Relaxed structures from a DFT study of these cases:
- an O vacancy near the interface of amorphous Al2O3 on amorphous InGaZnO4
- an O vacancy with added 2 H near the interface of amorphous Al2O3 on amorphous InGaZnO4

They can include metastable forms and reference structures, such as a clean host or a free molecule. Learned potentials proposed many of the starting structures, and made any amorphous part.

A periodic cell (Al52Ga20H2In20O157Zn20), relaxed in r2SCAN:
271
Lattice="11 0 0 0 11 0 0 0 25.6374" pbc="T T T"
O 10.429 10.033 0.051
Ga 8.492 3.815 0.184
O 7.579 9.521 0.199
In 2.707 3.981 0.509
O 5.859 7.193 0.63
O 1.122 8.165 0.802
Zn 7.232 0.299 0.944
Zn 3.832 0.492 0.923
O 9.203 5.352 1.019
O 5.744 3.22 1.141
Ga 5.783 5.282 1.073
In 3.783 7.6 1.085
In 0.183 6.202 1.183
O 3.914 5.484 1.274
In 9.166 8.866 1.338
O 9.224 2.646 1.462
O 2.983 2.145 1.594
Zn 0.158 2.8 1.569
O 3.353 9.723 1.602
O 0.426 0.749 1.653
Zn 1.489 9.805 1.954
O 5.605 0.341 2.126
O 1.054 4.407 2.125
O 8.673 10.63 2.469
Ga 5.815 2.124 2.564
O 9.662 7.395 2.668
O 6.505 5.496 2.83
Zn 8.535 5.668 2.891
Ga 10.323 0.262 3.078
O 4.433 7.694 3.105
Ga 2.85 2.013 3.435
Zn 8.917 2.834 3.405
O 1.183 6.738 3.401
O 0.325 9.685 3.504
In 4.313 9.854 3.55
O 7.254 1.963 3.662
O 4.608 2.647 3.885
Ga 1.43 4.866 3.905
O 2.826 0.287 4.006
Zn 5.085 4.7 3.996
Ga 10.836 7.885 4.027
O 9.398 4.478 4.234
Zn 2.99 7.087 4.269
In 7.489 10.946 4.335
O 10.104 1.45 4.44
O 1.64 2.994 4.35
In 6.16 7.329 4.364
O 6.128 9.418 4.401
O 3.267 5.167 4.512
Zn 1.588 10.147 5.048
O 2.978 8.809 5.112
O 7.997 6.877 5.15
O 6.219 4.167 5.517
Ga 5.618 2.422 5.578
Zn 0.066 3.046 5.605
O 8.889 10.067 5.597
O 0.88 4.992 5.771
O 10.775 8.078 5.801
O 6.558 0.932 5.973
In 8.358 4.926 5.999
O 5.053 6.817 6.119
In 2.765 4.081 6.383
In 9.855 0.608 6.591
O 4.042 2.314 6.585
In 8.76 8.226 6.71
Zn 0.353 6.505 6.843
O 0.903 10.759 6.758
O 9.636 2.729 6.96
In 3.887 8.286 6.974
Zn 2.636 0.947 7.144
O 1.405 2.606 7.16
O 4.149 10.393 7.334
Zn 5.663 5.425 7.403
O 9.497 6.25 7.455
O 1.793 7.669 7.657
In 6.339 10.836 7.725
O 7.406 4.48 7.819
O 7.05 8.833 7.84
Ga 0.835 9.278 7.917
O 3.996 4.516 8.016
O 8.412 0.458 8.176
In 8.039 2.587 8.515
O 6.022 1.902 8.63
Ga 4.353 2.728 8.563
O 10.118 9.01 8.592
In 0.213 3.111 8.814
O 3.263 1.198 9.105
Zn 8.534 5.532 9.059
O 4.197 8.333 9.094
Ga 3.847 10.229 9.243
O 5.921 6.119 9.304
O 10.889 1.124 9.444
O 1.938 9.772 9.382
Zn 2.269 7.607 9.631
O 9.408 3.817 9.67
In 6.31 8.157 9.685
O 5.637 10.44 9.892
O 1.688 3.905 10.029
Zn 1.575 0.546 10.082
Ga 9.996 7.91 10.144
In 9.297 10.975 10.056
O 8.324 7.078 10.258
O 4.526 3.411 10.397
Ga 4.702 5.278 10.366
O 0.5 6.937 10.416
Zn 6.045 1.35 10.566
O 7.999 1.562 10.609
O 3.204 6.383 10.796
Ga 2.866 2.996 11.206
O 9.774 9.382 11.31
In 1.214 5.328 11.621
O 2.139 1.389 11.68
In 9.168 2.881 11.722
O 3.401 9.334 11.819
Zn 7.536 6.286 11.979
Ga 4.234 7.496 11.986
O 5.911 8.465 11.978
O 5.439 5.912 12.05
O 5.171 1.236 12.261
O 10.945 3.681 12.271
Zn 5.044 10.323 12.303
O 8.099 4.539 12.429
O 2.825 4.2 12.57
O 10.085 1.06 12.733
Ga 0.908 1.26 13.018
Ga 9.805 8.943 13.109
O 8.321 7.741 13.248
Ga 2.298 9.111 13.298
Zn 4.346 4.881 13.434
O 0.555 8.273 13.422
O 3.256 7.341 13.516
Ga 5.91 2.03 13.698
O 0.616 5.599 13.675
O 7.764 2.178 13.786
Ga 6.7 8.433 13.772
O 1.522 10.743 13.874
O 5.856 3.833 14.072
Al 0.052 3.987 14.056
Al 7.739 4.045 14.078
O 6.269 10.188 14.055
O 0.939 2.479 14.352
O 9.497 9.937 14.613
Al 0.67 6.989 14.655
In 9.306 1.07 14.774
O 9.434 3.797 14.858
O 7.469 5.562 15.066
O 3.124 9.238 15.1
O 5.744 7.593 15.231
Al 3.655 7.507 15.318
O 5.313 1.435 15.389
O 4.121 5.689 15.357
O 10.23 7.236 15.621
Al 1.936 10.439 15.597
Al 6.194 10.92 15.652
O 3.064 3.391 15.828
Al 5.822 5.665 15.829
O 1.984 6.785 15.774
Al 8.673 6.479 16.03
Al 1.401 2.514 16.083
O 0.662 4.26 16.105
Al 2.446 5.043 16.08
Al 9.838 8.968 16.079
O 7.826 0.315 16.223
O 2.229 0.98 16.298
Al 4.595 2.758 16.402
O 8.194 8.222 16.362
O 0.489 9.653 16.352
O 10.529 1.877 16.518
Al 9.829 3.593 16.681
O 5.738 4.091 16.812
O 5.557 9.745 16.794
Al 6.518 8.195 16.923
O 8.075 2.825 17.25
O 8.95 5.163 17.21
O 3.978 7.665 17.287
O 6.644 6.366 17.395
Al 7.293 4.347 17.629
O 2.741 10.158 17.721
Al 7.887 1.167 17.763
Al 4.202 9.314 17.821
O 4.269 1.906 17.908
O 2.517 5.199 17.857
Al 2.616 1.034 18.119
O 1.54 2.571 18.055
Al 1 9.567 18.054
Al 2.738 6.869 18.3
O 10.313 3.519 18.541
O 10.181 9.072 18.507
Al 10.874 1.788 18.599
O 1.371 7.931 18.557
O 6.48 0.535 18.659
O 9.307 0.814 18.746
Al 1.178 4.279 18.668
O 6.769 8.493 18.711
O 0.863 0.202 18.788
O 0.152 5.716 19.016
Al 7.234 6.784 19.143
Al 9.475 5.033 19.299
Al 10.712 7.428 19.295
Al 5.078 1.498 19.433
O 7.501 4.726 19.358
O 8.965 6.825 19.371
O 4.575 9.353 19.612
Al 9.478 10.288 19.598
Al 6.399 9.965 19.77
O 3.315 0.871 19.898
O 3.494 6.727 19.904
O 1.974 4.164 20.334
O 5.978 6.388 20.35
O 0.466 1.92 20.431
O 5.943 2.815 20.379
O 8.01 10.175 20.505
Al 1.018 0.207 20.647
Al 4.862 7.761 20.676
Al 6.152 4.629 20.77
O 2.072 9.727 20.814
O 5.56 0.35 20.896
Al 3.747 10.436 20.94
Al 2.986 5.451 21.013
O 0.114 7.505 21.024
O 10.485 10.357 20.991
O 9.736 4.749 21.081
O 6.216 8.778 21.432
Al 1.365 2.95 21.49
O 4.397 4.55 21.625
Al 6.518 1.7 21.701
Al 1.693 8.146 21.728
Al 0.105 5.803 21.895
O 3.661 8.246 21.965
O 1.894 6.301 22.098
Al 7.612 9.576 22.112
O 8.196 2.244 22.165
O 7.196 4.782 22.294
Al 8.799 3.963 22.351
O 1.032 0.461 22.467
O 2.715 2.372 22.601
O 0.572 4.013 22.616
Al 10.64 10.253 22.739
O 3.841 10.856 22.764
Al 4.153 3.354 22.913
O 7.065 0.095 23.042
O 9.106 9.11 22.972
O 5.627 2.375 23.083
O 10.142 6.139 23.323
O 0.807 8.889 23.275
Al 2.442 0.737 23.381
Al 4.297 7.892 23.546
O 5.095 6.392 23.58
Al 8.367 1.345 23.713
Al 6.648 5.719 23.704
Al 5.35 10.84 23.717
Al 9.321 7.535 23.798
O 9.918 0.552 23.924
O 9.345 3.633 24.097
O 7.61 7.182 24.071
O 5.488 9.126 24.141
Al 0.141 3.938 24.287
O 4.137 3.556 24.658
O 3.088 8.128 24.768
Al 1.558 8.983 24.878
O 1.828 10.896 24.916
Al 5.7 2.596 25.027
H 9.734 10.104 25.01
O 4.985 0.872 25.081
O 6.826 4.616 25.125
Al 6.638 8.237 25.138
O 7.465 1.851 25.167
O 0.62 2.447 25.197
O 1.087 5.078 25.243
Al 0.23 0.711 25.42
H 9.719 7.729 25.415

A periodic cell (Al52Ga20H2In20O157Zn20), relaxed in r2SCAN:
271
Lattice="11 0 0 0 11 0 0 0 25.6374" pbc="T T T"
H 9.233 7.663 0.02
O 0.15 9.766 0.138
Ga 8.332 3.752 0.293
O 7.438 9.566 0.252
In 2.601 3.921 0.516
O 5.705 7.186 0.626
Zn 6.823 0.296 0.66
Zn 3.495 0.497 0.666
O 1.331 7.681 1.031
Ga 5.699 5.308 1.07
O 9.047 5.319 1.074
In 3.582 7.511 1.069
In 9.255 9.061 1.129
O 5.806 3.224 1.17
O 3.84 5.388 1.325
In 0.025 6.07 1.286
O 3.033 2.154 1.645
O 9.091 2.652 1.6
Zn 0.012 2.784 1.612
O 3.27 9.762 1.585
O 0.355 0.822 1.694
Zn 1.369 9.593 1.767
O 0.948 4.357 2.226
O 5.744 0.29 2.348
O 8.779 10.546 2.544
Ga 5.803 2.116 2.577
O 9.635 7.476 2.617
O 6.414 5.554 2.857
Zn 8.459 5.787 2.942
Ga 10.37 0.234 3.129
O 4.313 7.682 3.079
Ga 2.861 1.997 3.456
Zn 8.871 2.848 3.506
O 0.412 9.667 3.502
In 4.261 9.859 3.459
O 1.07 6.668 3.628
O 7.174 2.051 3.809
O 4.6 2.678 3.894
Zn 5.009 4.69 3.981
Ga 1.362 4.827 3.994
Ga 10.751 7.926 4.009
O 2.911 0.329 4.16
In 7.373 10.903 4.176
O 9.337 4.531 4.259
Zn 2.888 7.091 4.262
In 6.045 7.318 4.315
O 1.676 2.969 4.426
O 10.129 1.44 4.492
O 6.013 9.382 4.456
O 3.218 5.17 4.567
Zn 1.61 10.155 5.035
O 7.917 6.89 5.071
O 2.956 8.793 5.129
Ga 5.704 2.407 5.52
O 6.178 4.207 5.532
O 8.775 10.048 5.527
Zn 0.125 2.927 5.68
O 10.683 8.088 5.801
O 0.851 4.896 5.894
O 6.594 0.889 5.964
In 8.281 4.972 5.978
O 5.047 6.803 6.128
In 2.791 4.019 6.387
In 9.777 0.531 6.532
O 4.13 2.301 6.592
In 8.689 8.222 6.644
O 0.839 10.728 6.729
Zn 0.296 6.5 6.786
In 3.874 8.274 6.946
O 9.703 2.62 7.027
Zn 2.721 0.907 7.11
O 1.482 2.515 7.202
O 4.138 10.376 7.317
Zn 5.644 5.382 7.383
O 9.418 6.267 7.416
O 1.751 7.655 7.625
In 6.347 10.808 7.69
O 7.418 4.423 7.806
O 7.028 8.797 7.812
Ga 0.809 9.266 7.892
O 3.992 4.491 8.029
O 8.426 0.402 8.182
In 8.071 2.546 8.524
O 6.059 1.87 8.648
Ga 4.392 2.699 8.562
O 10.105 9.01 8.596
In 0.236 3.041 8.82
Zn 8.524 5.502 9.047
O 3.315 1.152 9.118
O 4.188 8.308 9.059
Ga 3.862 10.201 9.229
O 5.92 6.096 9.273
O 1.939 9.746 9.346
O 10.936 1.089 9.506
Zn 2.248 7.586 9.592
O 9.431 3.798 9.655
In 6.298 8.133 9.668
O 5.682 10.383 9.824
O 1.689 3.892 10.016
Zn 1.632 0.504 10.106
Ga 9.98 7.893 10.128
In 9.337 10.95 10.052
O 8.309 7.062 10.231
Ga 4.69 5.271 10.346
O 4.528 3.406 10.386
O 0.478 6.91 10.374
Zn 6.085 1.269 10.557
O 8.036 1.527 10.6
O 3.197 6.391 10.769
Ga 2.873 2.998 11.202
O 9.757 9.358 11.298
In 1.197 5.317 11.604
O 2.167 1.388 11.688
In 9.18 2.855 11.739
O 3.393 9.354 11.805
O 5.434 5.917 12.019
Zn 7.527 6.288 11.979
Ga 4.226 7.498 11.969
O 5.904 8.471 11.958
O 5.199 1.216 12.236
O 10.958 3.662 12.267
O 8.116 4.544 12.395
Zn 5.011 10.317 12.374
O 2.833 4.224 12.546
O 10.106 1.037 12.724
Ga 0.925 1.255 13.024
Ga 9.806 8.946 13.108
O 8.313 7.756 13.218
Ga 2.299 9.12 13.306
Zn 4.35 4.888 13.436
O 0.555 8.281 13.403
O 3.262 7.359 13.501
O 0.578 5.618 13.632
Ga 5.931 2.03 13.674
O 7.787 2.18 13.74
Ga 6.699 8.439 13.768
O 1.539 10.749 13.894
O 5.873 3.833 14.014
Al 0.07 3.995 14.063
Al 7.747 4.062 14.052
O 6.26 10.195 14.051
O 0.971 2.489 14.335
Al 0.658 6.991 14.638
O 9.506 9.942 14.605
In 9.315 1.074 14.772
O 9.434 3.794 14.834
O 7.472 5.591 15.025
O 3.14 9.248 15.089
O 5.746 7.617 15.219
O 4.136 5.708 15.339
Al 3.658 7.521 15.319
O 5.323 1.452 15.363
O 10.222 7.247 15.608
Al 1.967 10.448 15.633
O 1.986 6.79 15.736
Al 6.19 10.933 15.656
O 3.083 3.414 15.815
Al 5.837 5.706 15.824
O 0.673 4.275 16.046
Al 8.657 6.5 16.032
Al 1.421 2.53 16.073
Al 2.458 5.061 16.077
Al 9.851 8.984 16.08
O 7.83 0.322 16.208
O 2.263 1.007 16.298
Al 4.61 2.772 16.395
O 8.199 8.252 16.352
O 0.498 9.669 16.363
O 10.54 1.88 16.481
Al 9.823 3.586 16.657
O 5.757 4.113 16.767
O 5.546 9.757 16.789
Al 6.531 8.23 16.934
O 8.079 2.813 17.234
O 8.932 5.156 17.18
O 3.967 7.673 17.291
O 6.654 6.403 17.364
Al 7.29 4.33 17.618
O 2.75 10.176 17.697
Al 7.9 1.156 17.765
Al 4.207 9.32 17.845
O 4.314 1.945 17.911
O 2.521 5.219 17.85
O 1.553 2.602 18.041
Al 2.649 1.071 18.131
Al 1.008 9.597 18.077
Al 2.739 6.883 18.332
O 10.324 3.53 18.485
O 10.19 9.102 18.531
Al 10.885 1.801 18.602
O 1.383 7.962 18.573
O 6.498 0.533 18.65
O 9.323 0.815 18.744
Al 1.163 4.312 18.655
O 6.764 8.512 18.715
O 0.878 0.229 18.801
O 0.128 5.76 18.892
Al 7.215 6.793 19.143
Al 9.469 5.055 19.22
O 7.479 4.75 19.328
O 8.952 6.843 19.332
Al 10.701 7.449 19.277
Al 5.129 1.523 19.458
O 4.569 9.356 19.629
Al 9.479 10.304 19.641
Al 6.4 9.973 19.808
O 3.354 0.915 19.874
O 3.458 6.746 19.946
O 5.953 6.396 20.337
O 0.443 1.949 20.408
O 5.994 2.811 20.438
O 1.873 4.247 20.359
O 8.012 10.171 20.534
Al 0.976 0.237 20.684
Al 4.855 7.774 20.727
Al 6.151 4.63 20.778
O 2.076 9.796 20.802
O 5.578 0.362 20.882
Al 3.761 10.495 20.93
O 9.781 4.719 20.951
O 0.102 7.497 21.014
Al 2.942 5.484 21.065
O 10.463 10.377 21.055
Al 1.281 2.997 21.491
O 6.218 8.781 21.46
O 4.375 4.572 21.616
Al 1.683 8.211 21.728
Al 6.598 1.673 21.803
Al 0.043 5.804 21.849
O 3.621 8.266 21.98
O 8.257 2.347 22.24
O 1.823 6.305 22.164
Al 7.621 9.592 22.164
O 7.173 4.844 22.296
Al 8.868 4.21 22.399
O 0.976 0.566 22.49
O 2.688 2.471 22.522
O 0.437 3.989 22.662
O 3.855 10.948 22.739
Al 10.631 10.267 22.838
Al 4.142 3.381 22.908
O 7.007 0.104 23.019
O 9.119 9.068 23.028
O 5.606 2.401 23.118
O 9.71 5.918 23.103
O 0.909 9.01 23.201
Al 2.449 0.849 23.303
O 5.004 6.406 23.57
Al 4.17 7.899 23.594
Al 6.575 5.768 23.694
Al 5.341 10.838 23.715
Al 9.294 7.456 23.842
Al 8.659 1.691 23.854
O 7.53 7.218 24.106
O 9.972 0.517 24.15
O 9.31 3.509 24.209
O 5.351 9.129 24.207
Al 0.102 3.864 24.354
H 10.892 7.321 24.562
O 4.066 3.498 24.68
O 2.888 8.032 24.755
O 2.093 0.421 24.946
Al 1.135 8.387 24.884
Al 5.696 2.649 25.015
O 6.723 4.637 25.112
O 5.131 0.824 25.201
O 7.471 1.96 25.178
Al 6.545 8.253 25.184
O 0.566 2.479 25.332
O 0.985 5.057 25.283
Al 0.375 0.646 25.458

A periodic cell (Al52Ga20H2In20O157Zn20, charge +1, net moment 1 μB), relaxed in r2SCAN:
271
Lattice="11 0 0 0 11 0 0 0 25.6374" pbc="T T T"
Ga 8.405 3.731 0.149
O 7.59 9.484 0.202
O 0.29 9.702 0.255
In 2.668 3.939 0.516
O 5.81 7.145 0.64
Zn 6.846 0.193 0.682
Zn 3.717 0.469 0.828
O 8.966 5.379 0.934
In 10.953 6.003 1.033
Ga 5.778 5.231 1.088
In 3.734 7.494 1.133
O 5.803 3.174 1.156
In 9.355 9.01 1.181
O 3.923 5.376 1.303
O 9.186 2.723 1.484
O 1.528 7.442 1.47
O 2.969 2.126 1.588
Zn 0.111 2.794 1.585
O 3.314 9.681 1.562
O 0.341 0.839 1.653
Zn 1.46 9.543 1.905
O 5.496 0.307 2.103
O 0.938 4.441 2.181
H 1.495 7.119 2.454
O 9.767 7.408 2.542
Ga 5.835 2.055 2.567
O 8.832 10.473 2.59
O 6.469 5.506 2.853
Zn 8.493 5.707 2.862
Ga 10.419 0.238 3.135
O 4.41 7.67 3.146
Ga 2.887 1.975 3.427
Zn 8.888 2.809 3.414
O 0.425 9.642 3.534
In 4.364 9.845 3.495
O 7.237 1.887 3.707
O 1.216 6.718 3.796
O 4.635 2.618 3.878
O 2.903 0.266 4.031
Zn 5.061 4.666 4.005
Ga 1.362 4.807 3.981
Ga 10.767 7.88 4.053
O 9.319 4.505 4.183
O 1.652 2.925 4.339
In 6.187 7.357 4.315
O 6.219 9.443 4.324
O 10.08 1.476 4.4
In 7.66 10.928 4.45
Zn 3.094 7.034 4.489
O 3.241 5.089 4.558
Zn 1.68 10.103 5.04
O 8.037 6.924 5.086
O 3.11 8.822 5.189
O 6.217 4.134 5.513
Ga 5.68 2.357 5.56
Zn 0.087 2.734 5.626
O 0.804 4.801 5.844
O 10.762 8.045 5.834
O 8.966 10.122 5.845
In 8.329 4.957 5.945
O 6.652 0.914 6.064
O 5.083 6.768 6.066
In 2.745 3.949 6.359
O 4.087 2.234 6.564
Zn 0.349 6.413 6.781
In 8.772 8.199 6.753
O 1.012 10.646 6.777
In 4.028 8.261 7.023
Zn 2.733 0.821 7.142
O 9.702 2.517 7.102
In 9.962 0.387 7.159
O 1.45 2.446 7.166
Zn 5.653 5.331 7.359
O 9.474 6.204 7.412
O 4.228 10.348 7.426
O 1.879 7.516 7.607
O 7.437 4.43 7.776
O 6.985 8.764 7.802
Ga 0.921 9.104 7.835
In 6.374 10.815 7.815
O 3.976 4.456 7.979
O 8.348 0.355 8.533
In 8.024 2.557 8.54
Ga 4.334 2.678 8.532
O 10.188 8.902 8.475
O 6.008 1.888 8.643
In 0.218 3.06 8.77
Zn 8.525 5.523 9.024
O 3.275 1.145 9.122
O 4.237 8.265 9.145
O 10.848 0.994 9.297
O 5.929 6.049 9.266
O 1.957 9.671 9.348
Ga 3.863 10.154 9.337
Zn 2.259 7.515 9.597
O 9.441 3.839 9.65
In 6.343 8.096 9.68
Zn 1.557 0.471 9.978
O 1.649 3.888 10.007
O 5.636 10.424 9.993
Ga 9.999 7.944 10.091
O 8.324 7.085 10.222
Ga 4.698 5.243 10.344
O 4.501 3.376 10.38
O 0.474 6.923 10.399
In 9.289 0.223 10.514
Zn 5.951 1.443 10.584
O 7.881 1.79 10.702
O 3.185 6.33 10.792
Ga 2.832 2.971 11.172
O 9.746 9.363 11.299
O 2.058 1.369 11.58
In 1.202 5.318 11.611
In 9.134 3.092 11.7
O 3.429 9.334 11.766
O 5.413 5.883 12.024
Zn 7.496 6.378 11.982
Ga 4.23 7.475 11.961
O 5.937 8.409 11.994
Zn 5.106 10.308 12.228
O 5.133 1.233 12.291
O 10.966 3.65 12.305
O 10.041 1.015 12.474
O 8.105 4.674 12.49
O 2.792 4.144 12.571
Ga 0.849 1.255 12.923
Ga 9.813 8.931 13.101
Ga 2.311 9.134 13.25
O 8.321 7.767 13.277
Zn 4.331 4.841 13.414
O 0.562 8.289 13.391
O 3.247 7.372 13.489
O 0.579 5.614 13.644
Ga 5.936 2.02 13.692
O 7.8 2.211 13.774
Ga 6.697 8.454 13.801
O 1.499 10.76 13.806
O 5.857 3.823 14.049
O 6.29 10.215 14.048
Al 0.035 4.003 14.099
Al 7.713 4.09 14.102
O 0.724 2.354 14.362
Al 0.661 7.008 14.621
O 9.522 10.001 14.571
In 9.322 1.12 14.771
O 9.399 3.84 14.879
O 7.433 5.602 15.081
O 3.097 9.268 15.071
O 5.722 7.626 15.242
O 4.106 5.709 15.32
Al 3.631 7.536 15.297
O 5.331 1.459 15.389
Al 1.901 10.469 15.539
O 10.218 7.281 15.584
O 1.97 6.8 15.739
Al 6.201 10.941 15.653
O 3.041 3.393 15.765
Al 5.792 5.726 15.845
O 0.664 4.264 16.004
Al 2.442 5.058 16.04
Al 8.668 6.516 16.009
Al 9.827 9.015 16.047
Al 1.369 2.515 16.063
O 7.839 0.344 16.218
O 2.207 0.992 16.276
O 8.184 8.263 16.34
O 0.473 9.694 16.339
Al 4.587 2.79 16.371
O 10.49 1.908 16.555
Al 9.773 3.617 16.696
O 5.711 4.138 16.799
O 5.548 9.772 16.793
Al 6.516 8.232 16.932
O 8.934 5.21 17.205
O 8.044 2.87 17.254
O 3.953 7.693 17.269
O 6.621 6.407 17.41
Al 7.265 4.404 17.623
O 2.738 10.197 17.735
Al 7.88 1.202 17.758
O 2.492 5.227 17.817
Al 4.189 9.338 17.818
O 4.262 1.957 17.885
O 1.527 2.607 18.023
Al 0.996 9.606 18.044
Al 2.616 1.069 18.102
Al 2.723 6.893 18.288
O 10.306 3.563 18.53
O 1.365 7.966 18.546
O 10.18 9.111 18.517
O 6.467 0.569 18.64
Al 10.858 1.818 18.58
Al 1.167 4.315 18.656
O 6.764 8.532 18.713
O 0.847 0.234 18.791
O 9.287 0.855 18.759
O 0.141 5.753 19.006
Al 7.224 6.825 19.156
Al 9.464 5.075 19.305
Al 10.706 7.467 19.293
Al 5.086 1.55 19.414
O 7.488 4.772 19.354
O 8.957 6.865 19.382
O 4.567 9.382 19.617
Al 9.47 10.323 19.601
Al 6.386 10.008 19.758
O 3.337 0.931 19.873
O 3.483 6.765 19.897
O 1.978 4.211 20.301
O 0.452 1.96 20.404
O 5.968 2.846 20.381
O 5.975 6.43 20.372
O 7.996 10.188 20.492
Al 0.975 0.245 20.657
Al 4.846 7.797 20.704
Al 6.157 4.663 20.762
O 2.074 9.793 20.816
O 5.578 0.387 20.889
Al 3.749 10.504 20.904
Al 2.984 5.486 21.008
O 0.118 7.536 21.02
O 10.449 10.405 21.02
O 9.717 4.774 21.089
Al 1.356 3.001 21.436
O 6.186 8.813 21.46
O 4.406 4.591 21.617
Al 6.54 1.724 21.704
Al 1.698 8.182 21.704
Al 0.097 5.833 21.906
O 3.631 8.248 22.003
O 1.885 6.316 22.098
Al 7.613 9.576 22.09
O 8.237 2.194 22.208
O 7.192 4.776 22.294
Al 8.8 3.945 22.355
O 0.977 0.546 22.486
O 2.732 2.441 22.498
O 0.552 4.016 22.591
O 3.848 10.91 22.73
Al 10.614 10.258 22.773
Al 4.167 3.386 22.896
O 9.098 9.089 22.933
O 7.082 0.057 23.073
O 5.628 2.389 23.077
O 0.858 8.981 23.212
Al 2.458 0.855 23.28
O 10.149 6.182 23.337
O 5.039 6.386 23.623
Al 4.203 7.87 23.609
Al 6.602 5.71 23.696
Al 5.348 10.802 23.682
Al 8.419 1.261 23.763
Al 9.274 7.544 23.776
O 9.352 3.627 24.096
O 7.583 7.16 24.099
O 9.938 0.383 24.158
O 5.412 9.102 24.203
Al 0.147 3.825 24.255
O 4.087 3.468 24.657
Al 1.64 9.275 24.744
O 2.953 8.135 24.828
O 2.058 0.089 24.858
Al 5.724 2.629 25.004
O 5.131 0.807 25.118
O 7.492 1.88 25.144
O 6.726 4.542 25.066
O 0.645 2.392 25.185
O 1.052 4.99 25.213
Al 6.601 8.205 25.17
H 9.802 7.761 25.392
Al 0.334 0.637 25.476
